Relaxed structures from a DFT study of P on Ir's site at the top of the slip by 1/6[11-2] on (111) in Ir (Fm-3m)

They can include metastable forms and reference structures, such as a clean host or a free molecule. Learned potentials proposed many of the starting structures, and made any amorphous part.

A guest at one site (Ir119P), relaxed in r2SCAN with the slip held:
120
Lattice="8.1569 -4.7094 0 0 9.4187 0 -0.571 1.2401 22.2693" pbc="T T T"
Ir 5.447 -1.576 1.073
Ir 4.049 0.754 1.061
Ir 6.794 0.774 1.075
Ir 0.01 3.099 1.065
Ir 2.704 3.101 1.067
Ir 5.426 3.13 1.072
Ir 1.359 5.482 1.075
Ir 4.079 5.485 1.076
Ir 6.814 5.464 1.06
Ir -0.003 7.834 1.063
Ir 2.718 7.831 1.064
P 1.387 1.007 1.394
Ir 4.075 -0.792 3.282
Ir 6.791 -0.784 3.298
Ir -0.009 1.568 3.305
Ir 2.733 1.571 3.314
Ir 5.437 1.573 3.298
Ir 1.357 3.933 3.297
Ir 4.084 3.925 3.3
Ir 6.8 3.918 3.28
Ir 0.003 6.277 3.293
Ir 2.717 6.274 3.294
Ir 5.439 6.283 3.297
Ir 1.358 8.638 3.257
Ir 6.785 -2.347 5.541
Ir 2.72 -0.001 5.518
Ir 5.435 0.001 5.515
Ir 1.359 2.354 5.528
Ir 4.091 2.363 5.546
Ir 6.801 2.354 5.513
Ir -0.001 4.704 5.515
Ir 2.719 4.704 5.516
Ir 5.441 4.711 5.514
Ir 1.36 7.061 5.523
Ir 4.074 7.063 5.513
Ir -0.001 9.418 5.516
Ir 5.435 -1.569 7.735
Ir 1.359 0.782 7.732
Ir 4.079 0.784 7.737
Ir 6.798 0.785 7.737
Ir 0 3.14 7.737
Ir 2.719 3.139 7.738
Ir 5.441 3.142 7.736
Ir 1.359 5.498 7.728
Ir 4.077 5.494 7.735
Ir 6.798 5.492 7.736
Ir -0.002 7.849 7.734
Ir 2.719 7.849 7.735
Ir 4.077 -0.79 9.938
Ir 6.796 -0.786 9.94
Ir 0.003 1.571 9.939
Ir 2.719 1.569 9.938
Ir 5.437 1.571 9.941
Ir 1.356 3.927 9.936
Ir 4.08 3.924 9.943
Ir 6.798 3.925 9.938
Ir 0.002 6.278 9.941
Ir 2.719 6.278 9.939
Ir 5.438 6.28 9.941
Ir 1.359 8.635 9.937
Ir 4.867 -1.9 12.263
Ir 7.586 -1.901 12.26
Ir 0.786 0.455 12.259
Ir 3.506 0.458 12.264
Ir 6.227 0.457 12.263
Ir 2.151 2.809 12.261
Ir 4.866 2.81 12.265
Ir 7.586 2.81 12.263
Ir 0.787 5.164 12.262
Ir 3.505 5.164 12.262
Ir 6.226 5.165 12.261
Ir 2.15 7.521 12.263
Ir 7.585 -3.469 14.465
Ir 3.509 -1.115 14.467
Ir 6.224 -1.114 14.467
Ir 2.148 1.241 14.466
Ir 4.868 1.239 14.467
Ir 7.586 1.241 14.468
Ir 0.789 3.594 14.465
Ir 3.51 3.597 14.469
Ir 6.225 3.595 14.467
Ir 2.147 5.95 14.466
Ir 4.865 5.949 14.467
Ir 0.788 8.302 14.467
Ir 6.226 -2.684 16.677
Ir 2.147 -0.331 16.678
Ir 4.862 -0.326 16.695
Ir 7.586 -0.33 16.677
Ir 0.788 2.024 16.683
Ir 3.508 2.025 16.678
Ir 6.226 2.025 16.683
Ir 2.148 4.38 16.678
Ir 4.873 4.383 16.695
Ir 7.587 4.378 16.678
Ir 0.789 6.73 16.695
Ir 3.507 6.734 16.682
Ir 4.871 -1.904 18.905
Ir 7.587 -1.9 18.898
Ir 0.788 0.456 18.9
Ir 3.51 0.454 18.902
Ir 6.232 0.455 18.907
Ir 2.147 2.809 18.898
Ir 4.863 2.806 18.905
Ir 7.583 2.814 18.908
Ir 0.788 5.168 18.9
Ir 3.502 5.164 18.906
Ir 6.226 5.164 18.9
Ir 2.151 7.523 18.908
Ir 7.593 -3.47 21.117
Ir 3.514 -1.112 21.124
Ir 6.237 -1.125 21.125
Ir 2.139 1.241 21.114
Ir 4.868 1.239 21.126
Ir 7.587 1.244 21.128
Ir 0.788 3.589 21.1
Ir 3.498 3.585 21.124
Ir 6.221 3.598 21.124
Ir 4.865 5.948 21.125
Ir 2.147 5.952 21.128
Ir 0.788 8.322 21.13
